Relaxed structures from a DFT study of interstitial Mo inside the layer in free-standing monolayer 2H-MoSe2

They can include metastable forms and reference structures, such as a clean host or a free molecule. Learned potentials proposed many of the starting structures, and made any amorphous part.

A slab (Mo37Se72, charge +2), relaxed in HSE06:
109
Lattice="19.6876 0 0 -9.8438 17.05 0 0 0 19" pbc="T T F"
Se -1.639 4.976 7.722
Se -7.994 15.985 7.724
Se 4.716 15.985 7.722
Se 6.581 1.902 7.843
Se 9.828 1.902 7.843
Se 8.205 4.744 7.844
Se -3.302 7.647 7.844
Se 0.023 7.646 7.844
Se 3.296 7.59 7.842
Se 6.57 7.576 7.843
Se 9.84 7.576 7.843
Se 13.113 7.591 7.843
Se -4.914 10.425 7.838
Se -1.64 10.438 7.84
Se 1.636 10.424 7.836
Se 4.92 10.403 7.842
Se 11.489 10.404 7.843
Se -6.514 13.21 7.845
Se 3.235 13.209 7.843
Se -3.265 13.254 7.841
Se -0.014 13.254 7.84
Se -4.851 16.09 7.846
Se -1.64 16.097 7.838
Se 1.572 16.09 7.844
Se 0.04 1.919 7.867
Se 3.32 1.893 7.855
Se 13.089 1.894 7.853
Se 16.369 1.919 7.867
Se 4.936 4.745 7.851
Se 11.473 4.745 7.85
Se 1.658 4.769 7.854
Se 14.751 4.771 7.853
Se 8.205 10.407 7.85
Se 6.543 13.233 7.852
Se 9.866 13.234 7.854
Se 8.205 16.062 7.866
Mo 6.597 0.005 9.501
Mo 9.812 0.005 9.5
Mo 18.048 0.949 9.5
Mo 4.947 2.841 9.501
Mo 11.463 2.841 9.5
Mo 1.71 2.88 9.501
Mo 8.205 2.854 9.5
Mo 14.699 2.882 9.499
Mo -1.639 3.347 9.5
Mo 3.292 5.705 9.5
Mo 6.572 5.689 9.5
Mo 9.838 5.689 9.5
Mo 13.117 5.706 9.5
Mo -3.281 5.762 9.5
Mo 0.002 5.762 9.5
Mo 4.932 8.521 9.499
Mo 8.205 8.518 9.499
Mo 11.477 8.522 9.5
Mo -4.94 8.554 9.5
Mo -1.639 8.562 9.499
Mo 1.661 8.553 9.499
Mo -6.547 11.338 9.5
Mo 3.269 11.338 9.498
Mo 6.551 11.35 9.499
Mo -3.277 11.37 9.5
Mo -0.002 11.37 9.499
Mo 9.858 11.35 9.5
Mo 8.204 14.134 9.499
Mo -8.136 14.17 9.501
Mo -4.889 14.192 9.501
Mo -1.639 14.206 9.5
Mo 1.611 14.192 9.499
Mo 4.857 14.169 9.498
Mo -9.406 16.799 9.501
Mo 6.128 16.798 9.499
Mo -6.493 17.014 9.501
Mo 3.215 17.015 9.499
Se 0.038 1.92 11.134
Se 3.32 1.893 11.147
Se 13.09 1.893 11.146
Se 16.37 1.92 11.132
Se 4.936 4.745 11.15
Se 11.473 4.745 11.149
Se 1.657 4.77 11.146
Se 14.751 4.77 11.145
Se 8.204 10.407 11.149
Se 6.543 13.233 11.145
Se 9.865 13.234 11.146
Se 8.203 16.062 11.133
Se 6.582 1.902 11.158
Se 9.829 1.902 11.157
Se 8.205 4.745 11.157
Se -3.302 7.647 11.155
Se 0.024 7.647 11.155
Se 3.296 7.591 11.156
Se 6.57 7.576 11.156
Se 9.839 7.576 11.156
Se 13.113 7.591 11.157
Se -4.914 10.425 11.163
Se -1.639 10.438 11.159
Se 1.636 10.424 11.161
Se 4.92 10.403 11.156
Se 11.489 10.404 11.157
Se -6.514 13.21 11.156
Se 3.235 13.209 11.154
Se -3.265 13.254 11.16
Se -0.013 13.254 11.159
Se -4.851 16.089 11.156
Se -1.639 16.097 11.162
Se 1.573 16.089 11.155
Se -1.64 4.977 11.277
Se -7.994 15.985 11.278
Se 4.716 15.984 11.276

A slab (Mo37Se72, charge +2, net moment 2 μB), relaxed in HSE06:
109
Lattice="19.6876 0 0 -9.8438 17.05 0 0 0 19" pbc="T T F"
Se 0.159 1.799 7.838
Se 12.918 1.788 7.763
Se 16.191 1.77 7.812
Se 3.358 1.862 7.833
Se 6.568 1.897 7.84
Se 9.775 1.89 7.845
Se 4.934 4.745 7.848
Se 8.202 4.749 7.844
Se -1.643 4.92 7.838
Se 3.295 7.583 7.848
Se 6.571 7.582 7.845
Se 9.845 7.579 7.849
Se 0.011 7.66 7.832
Se -3.289 7.803 7.75
Se 1.646 10.422 7.84
Se 4.933 10.412 7.844
Se 8.205 10.419 7.849
Se 11.478 10.415 7.845
Se -4.933 10.464 7.841
Se -1.625 10.488 7.837
Se -6.529 13.228 7.841
Se 3.244 13.203 7.845
Se -3.273 13.266 7.836
Se -0.018 13.255 7.834
Se -8.011 15.983 7.751
Se 1.54 16.044 7.836
Se 4.727 15.976 7.764
Se -4.854 16.081 7.838
Se -1.655 16.089 7.834
Se 1.64 4.735 7.866
Se 11.49 4.738 7.854
Se 14.863 4.684 7.927
Se 13.13 7.574 7.853
Se 6.567 13.265 7.854
Se 9.844 13.267 7.853
Se 8.208 16.212 7.927
Mo 18.077 1.289 9.5
Mo 14.417 2.607 9.5
Mo 1.769 2.808 9.5
Mo 4.948 2.84 9.5
Mo 11.418 2.818 9.5
Mo 8.176 2.855 9.5
Mo 16.717 3.643 9.5
Mo 3.295 5.691 9.5
Mo 6.571 5.693 9.5
Mo 9.847 5.682 9.5
Mo 13.131 5.684 9.5
Mo 0.035 5.81 9.5
Mo -3.222 6.117 9.5
Mo 1.652 8.547 9.5
Mo 4.935 8.527 9.5
Mo 8.207 8.527 9.5
Mo 11.489 8.525 9.5
Mo -4.926 8.587 9.5
Mo -1.641 8.619 9.5
Mo 3.279 11.336 9.5
Mo -3.278 11.395 9.5
Mo 0.011 11.388 9.5
Mo 6.563 11.369 9.5
Mo 9.846 11.37 9.5
Mo 13.122 11.364 9.5
Mo -8.151 14.174 9.5
Mo -4.895 14.196 9.5
Mo -1.646 14.205 9.5
Mo 1.601 14.172 9.5
Mo 4.869 14.162 9.5
Mo 8.208 14.213 9.5
Mo -9.437 16.884 9.5
Mo 6.185 16.866 9.5
Mo -6.48 17.002 9.5
Mo -3.256 17.048 9.5
Mo -0.051 17.033 9.5
Mo 3.155 16.977 9.5
Se 1.64 4.735 11.134
Se 11.49 4.738 11.146
Se 14.863 4.684 11.073
Se 13.13 7.574 11.146
Se 6.567 13.265 11.146
Se 9.844 13.267 11.147
Se 8.208 16.212 11.073
Se 0.158 1.8 11.162
Se 12.918 1.788 11.236
Se 16.191 1.77 11.188
Se 3.358 1.862 11.168
Se 6.568 1.897 11.16
Se 9.776 1.89 11.155
Se 4.934 4.745 11.152
Se 8.202 4.749 11.156
Se -1.643 4.92 11.162
Se 3.295 7.583 11.152
Se 6.571 7.582 11.155
Se 9.845 7.579 11.151
Se 0.011 7.66 11.167
Se -3.288 7.803 11.249
Se 1.646 10.422 11.16
Se 4.933 10.412 11.156
Se 8.205 10.419 11.151
Se 11.478 10.415 11.155
Se -4.933 10.464 11.159
Se -1.625 10.488 11.162
Se -6.529 13.228 11.159
Se 3.244 13.204 11.155
Se -3.272 13.266 11.164
Se -0.018 13.255 11.166
Se -8.011 15.983 11.25
Se 1.54 16.044 11.164
Se 4.727 15.976 11.236
Se -4.854 16.081 11.163
Se -1.654 16.089 11.166

A slab (Mo37Se72, charge +1, net moment 1 μB), relaxed in HSE06:
109
Lattice="19.6876 0 0 -9.8438 17.05 0 0 0 19" pbc="T T F"
Se 0.156 1.802 7.843
Se 12.912 1.786 7.764
Se 16.181 1.764 7.809
Se 3.347 1.858 7.848
Se 6.564 1.895 7.839
Se 9.772 1.889 7.845
Se 8.201 4.748 7.846
Se -1.641 4.916 7.843
Se 6.569 7.581 7.846
Se 0.002 7.652 7.848
Se -3.283 7.808 7.755
Se 1.642 10.42 7.839
Se 4.931 10.411 7.846
Se 11.481 10.417 7.847
Se -4.929 10.466 7.843
Se -1.625 10.497 7.834
Se -6.526 13.231 7.843
Se 3.241 13.201 7.846
Se -3.269 13.267 7.835
Se -0.018 13.256 7.835
Se -8.004 15.985 7.756
Se 1.538 16.043 7.835
Se 4.722 15.972 7.765
Se -4.846 16.077 7.834
Se -1.654 16.089 7.835
Se 1.64 4.735 7.853
Se 4.93 4.741 7.851
Se 11.493 4.738 7.856
Se 14.87 4.686 7.928
Se 3.29 7.581 7.851
Se 9.846 7.579 7.851
Se 13.134 7.574 7.854
Se 8.206 10.42 7.851
Se 6.569 13.267 7.856
Se 9.845 13.271 7.855
Se 8.213 16.218 7.929
Mo 18.05 1.297 9.5
Mo 14.411 2.606 9.499
Mo 1.742 2.833 9.5
Mo 4.949 2.837 9.5
Mo 11.411 2.817 9.499
Mo 8.172 2.851 9.5
Mo 16.709 3.616 9.499
Mo 3.287 5.686 9.5
Mo 6.569 5.693 9.5
Mo 9.847 5.682 9.5
Mo 13.137 5.684 9.499
Mo 0.044 5.775 9.5
Mo -3.207 6.11 9.499
Mo 4.933 8.525 9.5
Mo 8.206 8.526 9.5
Mo 11.49 8.525 9.5
Mo -4.924 8.589 9.5
Mo -1.652 8.643 9.5
Mo 1.65 8.55 9.5
Mo 3.274 11.334 9.5
Mo -6.562 11.366 9.5
Mo -3.273 11.402 9.5
Mo 0.011 11.39 9.5
Mo 6.563 11.37 9.5
Mo 9.847 11.371 9.5
Mo -8.148 14.173 9.5
Mo -4.887 14.197 9.5
Mo -1.644 14.206 9.5
Mo 1.601 14.173 9.5
Mo 4.864 14.157 9.5
Mo 8.21 14.218 9.5
Mo -9.436 16.9 9.5
Mo 6.182 16.862 9.5
Mo -6.465 16.98 9.5
Mo -3.255 17.047 9.5
Mo -0.051 17.032 9.5
Mo 3.147 16.972 9.5
Se 1.639 4.735 11.146
Se 4.93 4.741 11.149
Se 11.493 4.738 11.143
Se 14.87 4.686 11.07
Se 3.29 7.581 11.149
Se 9.846 7.579 11.149
Se 13.134 7.574 11.145
Se 8.206 10.42 11.149
Se 6.568 13.268 11.144
Se 9.845 13.27 11.145
Se 8.213 16.218 11.071
Se 0.156 1.803 11.157
Se 12.912 1.786 11.234
Se 16.181 1.764 11.19
Se 3.347 1.858 11.152
Se 6.564 1.895 11.161
Se 9.772 1.889 11.154
Se 8.201 4.748 11.154
Se -1.642 4.916 11.156
Se 6.569 7.581 11.154
Se 0.001 7.652 11.152
Se -3.283 7.808 11.244
Se 1.642 10.42 11.161
Se 4.931 10.411 11.154
Se 11.481 10.417 11.153
Se -4.929 10.466 11.157
Se -1.625 10.497 11.166
Se -6.526 13.231 11.157
Se 3.241 13.201 11.154
Se -3.269 13.267 11.166
Se -0.017 13.256 11.165
Se -8.004 15.985 11.245
Se 1.538 16.043 11.165
Se 4.722 15.972 11.234
Se -4.846 16.077 11.167
Se -1.653 16.089 11.165

A slab (Mo37Se72, charge +1, net moment 1 μB), relaxed in HSE06:
109
Lattice="19.6876 0 0 -9.8438 17.05 0 0 0 19" pbc="T T F"
Se -1.648 4.99 7.738
Se -7.968 15.969 7.708
Se 4.7 15.986 7.738
Se 6.582 1.9 7.846
Se 9.832 1.901 7.846
Se 8.206 4.743 7.846
Se 3.295 7.592 7.844
Se 6.57 7.576 7.847
Se 9.841 7.575 7.846
Se 13.116 7.587 7.846
Se -3.301 7.651 7.845
Se 0.023 7.654 7.843
Se -4.909 10.421 7.837
Se -1.638 10.439 7.841
Se 1.635 10.425 7.838
Se 4.918 10.404 7.844
Se 11.491 10.402 7.846
Se -6.504 13.199 7.844
Se 3.229 13.207 7.843
Se -3.261 13.252 7.842
Se -0.014 13.252 7.841
Se -4.838 16.086 7.844
Se -1.634 16.094 7.837
Se 1.569 16.087 7.845
Se 3.316 1.889 7.854
Se 13.099 1.893 7.856
Se 16.398 1.901 7.882
Se -0.004 2.001 7.869
Se 4.933 4.743 7.853
Se 11.477 4.742 7.853
Se 1.654 4.776 7.859
Se 14.756 4.762 7.856
Se 8.205 10.409 7.853
Se 6.537 13.233 7.859
Se 9.868 13.236 7.853
Se 8.112 16.056 7.869
Mo 6.607 0 9.5
Mo 9.812 0.001 9.501
Mo 18.114 0.911 9.502
Mo 4.944 2.838 9.501
Mo 11.468 2.84 9.501
Mo 1.711 2.879 9.501
Mo 8.207 2.853 9.501
Mo 14.715 2.873 9.502
Mo -1.624 3.337 9.502
Mo 3.293 5.711 9.501
Mo 6.571 5.688 9.501
Mo 9.84 5.688 9.501
Mo 13.121 5.701 9.501
Mo -3.288 5.773 9.501
Mo -0.001 5.781 9.501
Mo 4.93 8.522 9.5
Mo 8.206 8.518 9.5
Mo 11.479 8.519 9.501
Mo -4.937 8.555 9.501
Mo -1.637 8.567 9.501
Mo 1.66 8.557 9.501
Mo -6.538 11.331 9.5
Mo 3.266 11.337 9.501
Mo 6.547 11.346 9.5
Mo -3.274 11.368 9.5
Mo -0.002 11.37 9.501
Mo 9.86 11.352 9.5
Mo -8.123 14.147 9.5
Mo 8.209 14.132 9.5
Mo -4.884 14.188 9.5
Mo -1.637 14.204 9.501
Mo 1.608 14.188 9.501
Mo 4.838 14.164 9.501
Mo -9.336 16.76 9.5
Mo 6.143 16.791 9.501
Mo -6.467 17.014 9.5
Mo 3.201 17.015 9.501
Se 3.316 1.889 11.147
Se 13.099 1.893 11.147
Se 16.398 1.901 11.122
Se -0.004 2.001 11.134
Se 4.933 4.743 11.148
Se 11.477 4.742 11.149
Se 1.655 4.776 11.143
Se 14.756 4.762 11.147
Se 8.205 10.409 11.148
Se 6.537 13.233 11.142
Se 9.868 13.236 11.147
Se 8.112 16.056 11.133
Se 6.582 1.9 11.155
Se 9.832 1.9 11.156
Se 8.205 4.743 11.156
Se 3.295 7.592 11.157
Se 6.57 7.576 11.154
Se 9.841 7.575 11.156
Se 13.116 7.588 11.156
Se -3.301 7.651 11.157
Se 0.023 7.654 11.159
Se -4.909 10.422 11.164
Se -1.638 10.439 11.16
Se 1.635 10.425 11.163
Se 4.918 10.404 11.157
Se 11.491 10.403 11.155
Se -6.504 13.2 11.157
Se 3.229 13.206 11.159
Se -3.262 13.252 11.159
Se -0.014 13.252 11.16
Se -4.838 16.086 11.157
Se -1.635 16.094 11.164
Se 1.569 16.086 11.157
Se -1.648 4.991 11.265
Se -7.968 15.968 11.292
Se 4.699 15.986 11.265

A slab (Mo37Se72), relaxed in HSE06:
109
Lattice="19.6876 0 0 -9.8438 17.05 0 0 0 19" pbc="T T F"
Se 16.142 1.741 7.814
Se 12.897 1.781 7.766
Se 6.559 1.893 7.838
Se 9.763 1.884 7.845
Se 8.207 4.746 7.847
Se 1.688 4.763 7.839
Se 6.576 7.586 7.847
Se -3.27 7.786 7.758
Se 1.638 10.417 7.838
Se 4.933 10.417 7.848
Se 11.485 10.42 7.848
Se -4.926 10.458 7.846
Se -1.624 10.485 7.836
Se -6.531 13.239 7.846
Se 3.231 13.196 7.845
Se -3.275 13.265 7.836
Se -0.025 13.251 7.836
Se -8.017 16.009 7.759
Se 1.528 16.038 7.835
Se 4.709 15.962 7.766
Se -4.856 16.084 7.836
Se -1.662 16.086 7.836
Se 0.115 1.866 7.865
Se 3.33 1.879 7.852
Se 4.947 4.742 7.853
Se 11.494 4.733 7.857
Se 14.873 4.685 7.927
Se -1.607 4.85 7.864
Se 0.011 7.628 7.851
Se 3.299 7.596 7.853
Se 9.852 7.58 7.852
Se 13.141 7.569 7.856
Se 8.21 10.425 7.852
Se 6.565 13.27 7.857
Se 9.844 13.279 7.856
Se 8.214 16.219 7.928
Mo 18.022 1.301 9.5
Mo 14.392 2.61 9.5
Mo 4.953 2.833 9.5
Mo 8.169 2.847 9.5
Mo 11.398 2.812 9.5
Mo 1.743 2.9 9.5
Mo 16.702 3.589 9.5
Mo 0.102 5.742 9.5
Mo 3.312 5.701 9.5
Mo 6.582 5.697 9.5
Mo 9.853 5.681 9.5
Mo 13.14 5.678 9.499
Mo -3.186 6.085 9.499
Mo 4.943 8.535 9.5
Mo 8.213 8.53 9.5
Mo 11.497 8.526 9.5
Mo -4.916 8.578 9.5
Mo -1.646 8.629 9.499
Mo 1.649 8.556 9.5
Mo 3.269 11.334 9.5
Mo -6.56 11.368 9.5
Mo -3.272 11.397 9.5
Mo 0.009 11.386 9.5
Mo 6.565 11.375 9.5
Mo 9.851 11.376 9.5
Mo 4.852 14.148 9.5
Mo -8.154 14.187 9.5
Mo -4.891 14.201 9.5
Mo -1.651 14.202 9.5
Mo 1.592 14.168 9.5
Mo 8.206 14.223 9.5
Mo 6.175 16.841 9.5
Mo -9.447 16.931 9.5
Mo -6.475 16.993 9.5
Mo -3.259 17.048 9.5
Mo -0.059 17.028 9.5
Mo 3.134 16.965 9.5
Se 0.115 1.866 11.137
Se 3.33 1.879 11.148
Se 4.947 4.742 11.147
Se 11.494 4.733 11.142
Se 14.873 4.685 11.072
Se -1.607 4.85 11.135
Se 0.011 7.628 11.148
Se 3.299 7.596 11.147
Se 9.852 7.58 11.147
Se 13.141 7.569 11.143
Se 8.21 10.425 11.148
Se 6.565 13.27 11.143
Se 9.844 13.279 11.144
Se 8.213 16.219 11.073
Se 16.142 1.741 11.186
Se 12.897 1.781 11.234
Se 6.559 1.893 11.162
Se 9.763 1.884 11.155
Se 8.207 4.746 11.152
Se 1.688 4.764 11.161
Se 6.577 7.585 11.153
Se -3.269 7.786 11.241
Se 1.638 10.417 11.162
Se 4.933 10.417 11.153
Se 11.485 10.419 11.152
Se -4.925 10.458 11.154
Se -1.624 10.485 11.164
Se -6.531 13.238 11.154
Se 3.231 13.196 11.155
Se -3.275 13.264 11.164
Se -0.025 13.251 11.164
Se -8.016 16.009 11.242
Se 1.528 16.038 11.165
Se 4.709 15.962 11.234
Se -4.856 16.084 11.164
Se -1.661 16.086 11.164

A slab (Mo37Se72), relaxed in HSE06:
109
Lattice="19.6876 0 0 -9.8438 17.05 0 0 0 19" pbc="T T F"
Se -0.001 2.266 7.636
Se -7.88 15.914 7.634
Se 7.886 15.917 7.638
Se 6.577 1.9 7.849
Se 13.112 1.9 7.85
Se -3.286 7.6 7.847
Se 0.001 7.609 7.845
Se 3.287 7.599 7.848
Se -4.905 10.404 7.848
Se 4.908 10.404 7.85
Se -3.253 13.244 7.845
Se 3.256 13.245 7.847
Se -1.618 16.095 7.846
Se 1.622 16.095 7.847
Se 3.289 1.898 7.884
Se 9.845 1.897 7.853
Se 16.398 1.899 7.884
Se 4.935 4.744 7.85
Se 8.208 4.738 7.852
Se 11.48 4.738 7.852
Se 14.754 4.745 7.85
Se -1.67 4.811 7.859
Se 1.671 4.81 7.858
Se 6.566 7.576 7.855
Se 9.844 7.572 7.853
Se 13.123 7.576 7.854
Se -1.634 10.422 7.85
Se 1.637 10.422 7.851
Se 8.203 10.404 7.853
Se 11.486 10.404 7.852
Se -6.512 13.197 7.86
Se 6.515 13.198 7.862
Se 0.002 13.254 7.85
Se 9.844 13.25 7.888
Se -4.841 16.09 7.858
Se 4.845 16.09 7.861
Mo 0.005 0 8.43
Mo 6.609 0.001 9.502
Mo 13.081 0.002 9.504
Mo 4.939 2.85 9.501
Mo 8.209 2.846 9.503
Mo 11.48 2.847 9.503
Mo -1.643 2.916 9.5
Mo 1.642 2.915 9.5
Mo 14.75 2.851 9.502
Mo -3.305 5.722 9.503
Mo 0.001 5.736 9.502
Mo 3.306 5.721 9.503
Mo 6.57 5.684 9.504
Mo 9.844 5.682 9.504
Mo 13.118 5.685 9.504
Mo -4.919 8.525 9.505
Mo -1.64 8.538 9.504
Mo 1.642 8.538 9.505
Mo 4.921 8.525 9.506
Mo 8.206 8.517 9.506
Mo 11.483 8.517 9.505
Mo -6.54 11.325 9.504
Mo 6.543 11.326 9.506
Mo 9.845 11.346 9.506
Mo -3.268 11.36 9.505
Mo 0.001 11.366 9.506
Mo 3.271 11.36 9.506
Mo -8.139 14.169 9.503
Mo -4.874 14.181 9.503
Mo -1.628 14.201 9.504
Mo 1.631 14.201 9.505
Mo 4.878 14.181 9.505
Mo 8.142 14.17 9.504
Mo -6.497 17.013 9.5
Mo 0.002 17.047 9.504
Mo 6.5 17.016 9.502
Mo 0.006 -0.001 10.566
Se 3.288 1.897 11.116
Se 16.4 1.899 11.118
Se -1.67 4.809 11.145
Se 1.67 4.808 11.145
Se -6.512 13.199 11.146
Se 6.516 13.2 11.149
Se 9.846 13.252 11.121
Se -4.843 16.091 11.144
Se 4.847 16.093 11.146
Se 6.575 1.9 11.155
Se 9.844 1.897 11.153
Se 13.113 1.901 11.156
Se 4.934 4.742 11.155
Se 8.208 4.737 11.156
Se 11.481 4.738 11.156
Se 14.755 4.743 11.156
Se -3.285 7.598 11.161
Se 0.001 7.607 11.163
Se 3.287 7.597 11.161
Se 6.566 7.574 11.155
Se 9.845 7.571 11.157
Se 13.124 7.575 11.155
Se -4.905 10.404 11.161
Se -1.635 10.422 11.16
Se 1.637 10.421 11.161
Se 4.907 10.404 11.163
Se 8.204 10.404 11.159
Se 11.487 10.404 11.158
Se -3.254 13.246 11.163
Se 3.257 13.246 11.165
Se 0.001 13.255 11.16
Se -1.619 16.096 11.16
Se 1.622 16.097 11.161
Se -0.001 2.264 11.364
Se -7.879 15.917 11.365
Se 7.887 15.921 11.366

A slab (Mo37Se72, net moment 2 μB), relaxed in HSE06:
109
Lattice="19.6876 0 0 -9.8438 17.05 0 0 0 19" pbc="T T F"
Se -1.639 5.005 7.729
Se -7.967 15.966 7.729
Se 4.69 15.967 7.73
Se 6.58 1.896 7.846
Se 9.831 1.896 7.846
Se 8.205 4.74 7.847
Se 3.293 7.589 7.846
Se 6.569 7.574 7.847
Se 9.841 7.574 7.847
Se 13.117 7.588 7.846
Se -3.302 7.659 7.841
Se 0.025 7.659 7.841
Se -4.91 10.424 7.837
Se -1.639 10.44 7.84
Se 1.633 10.424 7.837
Se 4.919 10.404 7.847
Se 11.492 10.404 7.846
Se -6.501 13.199 7.841
Se -3.261 13.249 7.841
Se -0.016 13.249 7.841
Se 3.224 13.199 7.842
Se -4.837 16.08 7.841
Se -1.639 16.09 7.837
Se 1.56 16.08 7.842
Se 0.023 1.904 7.876
Se 3.312 1.883 7.857
Se 13.098 1.883 7.857
Se 16.387 1.906 7.875
Se 4.93 4.738 7.854
Se 11.48 4.738 7.854
Se 1.648 4.765 7.857
Se 14.762 4.765 7.857
Se 8.205 10.412 7.854
Se 6.542 13.24 7.857
Se 9.869 13.24 7.857
Se 8.207 16.077 7.876
Mo 18.048 0.946 9.5
Mo 4.944 2.834 9.5
Mo 8.205 2.848 9.5
Mo 11.466 2.834 9.5
Mo 1.7 2.874 9.499
Mo 14.71 2.873 9.5
Mo -1.64 3.382 9.5
Mo 3.287 5.703 9.5
Mo 6.57 5.685 9.5
Mo 9.841 5.685 9.5
Mo 13.123 5.703 9.5
Mo -3.288 5.793 9.5
Mo 0.011 5.792 9.5
Mo 4.93 8.52 9.5
Mo 8.205 8.518 9.5
Mo 11.48 8.52 9.5
Mo -4.936 8.56 9.5
Mo -1.639 8.57 9.5
Mo 1.659 8.56 9.5
Mo -6.537 11.333 9.5
Mo 3.26 11.333 9.5
Mo -3.274 11.369 9.5
Mo -0.003 11.369 9.5
Mo 6.549 11.352 9.5
Mo 9.862 11.351 9.5
Mo -8.11 14.144 9.5
Mo 4.833 14.144 9.5
Mo 8.205 14.141 9.5
Mo -4.88 14.184 9.5
Mo -1.639 14.201 9.5
Mo 1.603 14.184 9.5
Mo -9.373 16.778 9.499
Mo 6.095 16.778 9.5
Mo -6.461 17.002 9.5
Mo -3.24 17.045 9.5
Mo -0.038 17.045 9.5
Mo 3.183 17.002 9.5
Se 0.023 1.906 11.123
Se 3.312 1.883 11.142
Se 13.098 1.883 11.143
Se 16.388 1.906 11.125
Se 4.93 4.738 11.146
Se 11.481 4.738 11.146
Se 1.648 4.765 11.142
Se 14.762 4.765 11.142
Se 8.205 10.412 11.146
Se 6.542 13.24 11.143
Se 9.869 13.24 11.143
Se 8.206 16.078 11.124
Se 6.579 1.896 11.153
Se 9.831 1.896 11.154
Se 8.205 4.74 11.153
Se 3.293 7.588 11.153
Se 6.569 7.574 11.153
Se 9.841 7.574 11.153
Se 13.118 7.588 11.154
Se -3.302 7.659 11.158
Se 0.025 7.659 11.158
Se -4.91 10.424 11.163
Se -1.639 10.44 11.159
Se 1.632 10.424 11.163
Se 4.919 10.404 11.154
Se 11.492 10.404 11.154
Se -6.501 13.199 11.159
Se -3.261 13.249 11.159
Se -0.016 13.249 11.16
Se 3.224 13.199 11.159
Se -4.838 16.08 11.158
Se -1.639 16.09 11.163
Se 1.56 16.08 11.159
Se -1.639 5.005 11.27
Se -7.968 15.967 11.27
Se 4.69 15.967 11.271

A slab (Mo37Se72, charge -1, net moment 1 μB), relaxed in r2SCAN+rVV10:
109
Lattice="19.822 0 0 -9.911 17.1663 0 0 0 19" pbc="T T F"
Se -7.893 16.045 7.623
Se 7.874 16.028 7.608
Se 0.006 2.178 7.693
Se 6.629 1.915 7.836
Se 9.913 1.911 7.84
Se 13.197 1.913 7.838
Se -1.674 4.818 7.841
Se 1.677 4.82 7.841
Se 4.968 4.776 7.841
Se 8.266 4.777 7.839
Se 11.56 4.776 7.84
Se 14.858 4.773 7.843
Se -3.304 7.639 7.834
Se 0 7.64 7.836
Se 3.305 7.64 7.834
Se 6.611 7.634 7.841
Se 9.912 7.637 7.84
Se 13.213 7.633 7.84
Se -4.934 10.472 7.833
Se -1.644 10.481 7.834
Se 1.643 10.48 7.835
Se 4.933 10.47 7.835
Se 8.26 10.495 7.841
Se 11.561 10.496 7.841
Se -6.543 13.29 7.839
Se -3.269 13.328 7.829
Se -0.001 13.335 7.834
Se 3.266 13.326 7.831
Se 6.539 13.285 7.843
Se -4.853 16.2 7.845
Se -1.623 16.2 7.829
Se 1.623 16.199 7.831
Se 3.325 1.911 7.864
Se 16.504 1.905 7.87
Se 9.91 13.389 7.884
Se 4.85 16.197 7.85
Mo 9.893 17.045 8.399
Mo 6.672 0.001 9.495
Mo 13.148 0 9.498
Mo -1.675 2.931 9.499
Mo 1.685 2.93 9.498
Mo 4.982 2.868 9.496
Mo 8.269 2.87 9.496
Mo 11.557 2.87 9.497
Mo 14.845 2.864 9.499
Mo 6.617 5.73 9.497
Mo 9.913 5.73 9.497
Mo 13.209 5.729 9.497
Mo -3.316 5.75 9.498
Mo 0.001 5.75 9.498
Mo 3.32 5.752 9.497
Mo -4.949 8.58 9.497
Mo -1.65 8.586 9.497
Mo 1.651 8.585 9.497
Mo 4.95 8.579 9.497
Mo 8.261 8.588 9.497
Mo 11.563 8.589 9.497
Mo -6.576 11.41 9.496
Mo -3.284 11.43 9.496
Mo -0.001 11.433 9.497
Mo 3.283 11.429 9.498
Mo 6.575 11.405 9.498
Mo 9.91 11.452 9.498
Mo -8.15 14.281 9.498
Mo -4.895 14.272 9.495
Mo -1.635 14.292 9.495
Mo 1.633 14.291 9.497
Mo 4.891 14.268 9.499
Mo 8.148 14.281 9.5
Mo -6.507 17.142 9.496
Mo 6.511 17.13 9.499
Mo 0 17.161 9.496
Mo 9.894 17.04 10.601
Se 3.326 1.911 11.129
Se 16.504 1.906 11.128
Se 9.911 13.389 11.113
Se -4.852 16.2 11.145
Se 4.848 16.197 11.147
Se 6.629 1.914 11.155
Se 9.912 1.911 11.152
Se 13.196 1.913 11.158
Se -1.674 4.819 11.157
Se 1.678 4.82 11.155
Se 4.969 4.775 11.153
Se 8.266 4.777 11.154
Se 11.56 4.776 11.154
Se 14.857 4.773 11.153
Se -3.305 7.64 11.16
Se 0 7.641 11.16
Se 3.306 7.64 11.161
Se 6.612 7.634 11.153
Se 9.912 7.636 11.153
Se 13.213 7.634 11.153
Se -4.934 10.472 11.159
Se -1.645 10.482 11.159
Se 1.642 10.481 11.16
Se 4.933 10.47 11.161
Se 8.261 10.494 11.154
Se 11.562 10.496 11.153
Se -6.54 13.29 11.154
Se -3.269 13.329 11.161
Se -0.002 13.335 11.158
Se 3.265 13.326 11.165
Se 6.538 13.284 11.154
Se -1.624 16.2 11.161
Se 1.621 16.199 11.163
Se 0.006 2.176 11.306
Se -7.888 16.046 11.372
Se 7.872 16.028 11.392
